Relaxed structures: Fm-3m Pt(110) on Fm-3m Co2FeAl(110)

2 cells of Pt(110) on 1 of Co2FeAl(110), with [001] along [1-10]; the film is strained by +1.4% and +1.4% in the plane and −1.4% along its normal. The learned potential PET-MAD placed the film on the substrate, for up to three pairs of terminations. DFT then relaxed up to 6 Å on each side of the interface, with the rest of the substrate held and the rest of the film rigid, and the same atoms of each slab alone.

The interface (Al6Co12Fe6Pt18), relaxed in r2SCAN+rVV10:
42
Lattice="3.9907 0 0 0 5.6437 0 0 0 35.84" pbc="T T F"
Al 1.995 0 6.547
Co 0 1.411 6.547
Fe 1.995 2.822 6.547
Co 0 4.233 6.547
Fe 0 0 8.542
Co 1.995 1.411 8.542
Al 0 2.822 8.542
Co 1.995 4.233 8.542
Al 1.995 0 10.538
Co 0 1.411 10.538
Fe 1.995 2.822 10.538
Co 0 4.233 10.538
Fe 0 0 12.519
Co 1.995 1.413 12.549
Al 0 2.822 12.514
Co 1.995 4.231 12.549
Al 1.995 0 14.54
Co 0 1.416 14.515
Co 0 4.228 14.514
Fe 1.995 2.822 14.582
Fe 0 0 16.39
Al 0 2.822 16.446
Co 1.995 1.312 16.687
Co 1.995 4.332 16.681
Pt 3.99 1.415 18.466
Pt 3.99 4.229 18.466
Pt 1.995 0 19.746
Pt 1.995 2.822 19.781
Pt 3.99 1.409 21.176
Pt 3.99 4.235 21.176
Pt 1.995 0 22.518
Pt 1.995 2.822 22.523
Pt 3.99 1.411 23.91
Pt 3.99 4.233 23.91
Pt 1.995 0 25.248
Pt 1.995 2.822 25.248
Pt 0.001 1.411 26.598
Pt 0.001 4.233 26.598
Pt 2.002 2.821 28.104
Pt 2.002 5.643 28.104
Pt 0.008 1.408 29.226
Pt 0.008 4.23 29.226

The strained slab of Fm-3m Pt(110) alone (Pt18), relaxed in r2SCAN+rVV10:
18
Lattice="3.9907 0 0 0 5.6437 0 0 0 24" pbc="T T F"
Pt 0.01 1.447 6.696
Pt 0.01 4.269 6.696
Pt 2.003 0.028 7.815
Pt 2.003 2.85 7.815
Pt 0 1.418 9.324
Pt 0 4.24 9.324
Pt 1.994 0.002 10.635
Pt 1.993 2.823 10.635
Pt 3.987 1.412 12.015
Pt 3.987 4.233 12.015
Pt 1.992 0 13.354
Pt 1.992 2.822 13.354
Pt 3.989 1.411 14.703
Pt 3.989 4.233 14.703
Pt 2 2.821 16.209
Pt 2 5.643 16.209
Pt 0.006 1.409 17.332
Pt 0.006 4.23 17.332
